Relaxed surfaces of NiMnB2O6 (R-3)

Miller indices refer to the conventional cell with roughly a = 4.6 Å, c = 14.2 Å. A slab's termination, or an adsorbate's site, needn't be the most stable one. Unless it was free, the lattice is the bulk crystal's, which may come from another functional.

A (10-14) slab (8 B, 4 Mn, 4 Ni and 24 O atoms, net moment 4 μB), relaxed in r2SCAN+U:
40
Lattice="4.5649 0 0 0 7.0908 0 0 0 23.9504" pbc="T T F"
O 0.676 6.211 7.19
O 3.744 2.683 7.308
B 0.066 0.065 7.879
O 3.215 0.177 7.891
O 1.354 3.486 7.893
B 4.543 3.53 8.014
Mn 2.34 1.83 8.115
Ni 2.215 5.4 8.065
O 0.753 0.972 8.715
O 3.928 4.448 8.87
O 2.918 2.113 9.829
O 1.53 5.619 9.96
Ni 0.026 1.19 10.629
O 0.903 3.082 10.636
B 2.267 3.06 10.61
Mn 4.551 4.757 10.629
O 3.651 6.433 10.639
B 2.28 6.47 10.735
O 3.023 3.887 11.388
O 1.667 0.311 11.53
O 0.615 5.054 12.421
O 3.824 1.478 12.562
B 0.002 5.986 13.215
Mn 2.296 0.609 13.321
B 0.015 2.305 13.34
O 1.379 2.283 13.314
Ni 2.257 4.175 13.321
O 3.196 6.023 13.311
O 0.753 6.837 13.99
O 3.929 3.252 14.121
O 2.92 0.917 15.081
O 1.529 4.393 15.235
Mn 4.507 3.535 15.835
B 2.305 1.835 15.936
Ni 0.068 7.056 15.885
O 0.928 1.879 16.058
O 3.633 5.188 16.059
B 2.216 5.3 16.072
O 3.104 2.682 16.642
O 1.607 6.245 16.76

A (01-12) slab (6 B, 3 Mn, 3 Ni and 18 O atoms, net moment 3 μB), relaxed in r2SCAN+U:
30
Lattice="4.5649 0 0 0 5.426 0 0 0 24.5581" pbc="T T F"
O 3.423 4.338 7.315
B 0.163 4.383 7.673
O 1.012 0.065 7.863
O 0.862 3.239 8.029
Mn 2.272 4.288 8.769
Ni 0.025 1.571 8.869
O 2.95 2.607 9.48
O 3.713 5.282 9.624
O 1.319 4.659 10.433
B 4.521 4.648 10.546
O 0.939 2.008 10.633
B 2.315 2.065 10.581
O 3.039 1.498 11.601
O 3.917 4.036 11.618
Mn 0 2.378 12.279
Ni 2.282 5.091 12.279
O 0.648 0.721 12.94
O 1.526 3.258 12.957
O 3.626 2.749 13.925
B 0.044 0.109 14.012
B 2.25 2.691 13.977
O 3.246 0.098 14.125
O 0.852 4.9 14.934
O 1.614 2.149 15.078
Ni 4.54 3.186 15.69
Mn 2.293 0.469 15.789
O 3.703 1.517 16.529
O 3.553 4.692 16.695
B 4.402 0.374 16.885
O 1.142 0.419 17.243

A (10-17) slab (12 B, 6 Mn, 6 Ni and 36 O atoms, net moment 7.8 μB), relaxed in r2SCAN+U with the first 23 atoms held:
60
Lattice="4.5649 0 0 -2.2825 10.3723 0 0 0 25.1581" pbc="T T F"
Ni 0 0 10.771
O 3.032 2.769 10.787
O -0.749 7.603 10.755
O 1.373 8.563 11.249
B 0 8.616 11.305
O 0.623 4.171 11.508
Mn 2.282 6.944 11.675
O -0.623 9.717 11.842
B 0 5.272 12.046
O 3.192 5.325 12.102
O 3.815 0.747 12.563
Ni 2.282 3.516 12.579
O 0.749 6.285 12.595
O 1.373 1.706 13.057
B 0 1.76 13.112
O -1.659 7.687 13.316
Mn 2.282 0.088 13.483
O -0.623 2.861 13.65
O 0.91 8.841 13.909
B 2.282 8.788 13.854
O 1.533 4.263 14.371
Ni 0 7.032 14.387
O -1.533 9.801 14.403
O 3.672 0.515 7.038
O 1.282 1.359 7.419
B -0.084 1.429 7.562
Ni 2.229 2.954 7.62
O -1.58 7.331 7.932
Mn -0.009 10.118 8.048
O -0.563 2.633 8.15
O 0.928 8.464 8.298
B 2.324 8.415 8.354
O 1.488 4.145 8.887
O -1.59 9.525 8.902
Ni -0.044 6.877 9.016
O -0.924 5.019 9.376
B 2.281 5.14 9.46
O 2.932 0.618 9.797
Mn -0.009 3.405 9.899
O 1.639 6.19 10.04
O 0.931 1.808 10.247
B 2.315 1.698 10.285
O -0.91 5.231 14.878
B 2.292 5.246 14.916
O 2.925 0.806 15.143
Mn -0.023 3.602 15.375
O 1.663 6.399 15.397
B 2.3 1.923 15.719
O 0.919 1.944 15.799
Ni 0.019 0.162 16.115
O -0.738 7.85 16.125
O 3.053 2.923 16.21
B -0.056 8.907 16.697
O 1.339 8.882 16.746
O 0.526 4.438 16.91
Mn 2.249 7.114 16.975
O -0.756 9.968 17.16
B 0.011 5.563 17.471
O 3.222 5.776 17.641
O 0.838 6.568 17.934

A (0001) slab (12 B, 6 Mn, 6 Ni and 36 O atoms, net moment 6 μB), relaxed in r2SCAN+U:
60
Lattice="4.5649 0 0 0 7.9067 0 0 0 28.5087" pbc="T T F"
Ni 0.012 0.021 7.693
O 0.815 1.565 8.322
O 0.928 6.43 8.321
O 2.813 7.813 8.289
O 3.207 2.483 8.393
B 4.545 2.695 8.42
O 0.583 3.889 8.445
O 3.084 5.442 8.406
B 2.302 6.514 8.395
Mn 2.308 1.359 9.521
Mn 4.543 5.227 9.514
O 1.373 0.062 10.604
O 3.835 1.162 10.623
O 1.665 2.724 10.633
B 2.279 3.96 10.595
O 3.65 4.02 10.648
O 1.528 5.1 10.637
O 3.928 6.696 10.627
B 0.003 7.9 10.635
Ni 0.002 2.639 11.89
Ni 2.28 6.586 11.875
O 3.033 0.166 13.132
O 0.911 1.241 13.13
O 2.905 2.543 13.135
O 0.749 4.119 13.137
O 3.192 5.2 13.139
O 0.623 6.496 13.136
B 2.283 1.317 13.16
B 4.564 5.272 13.161
Mn 0 0 14.254
Mn 2.282 3.953 14.254
B 0.001 2.635 15.348
B 2.281 6.59 15.349
O 3.942 1.41 15.373
O 1.373 2.706 15.37
O 3.816 3.788 15.371
O 1.66 5.364 15.374
O 3.654 6.665 15.379
O 1.532 7.741 15.376
Ni 2.285 1.321 16.633
Ni 4.563 5.268 16.618
B 4.562 0.007 17.874
O 0.637 1.211 17.882
O 3.036 2.807 17.871
O 0.915 3.887 17.86
B 2.286 3.947 17.913
O 2.9 5.182 17.876
O 0.73 6.744 17.886
O 3.192 7.844 17.904
Mn 0.022 2.68 18.994
Mn 2.257 6.548 18.988
B 2.263 1.392 20.113
O 1.481 2.465 20.103
O 3.982 4.017 20.063
B 0.02 5.212 20.089
O 1.358 5.423 20.116
O 1.752 0.094 20.219
O 3.637 1.477 20.188
O 3.75 6.342 20.187
Ni 4.553 7.886 20.816
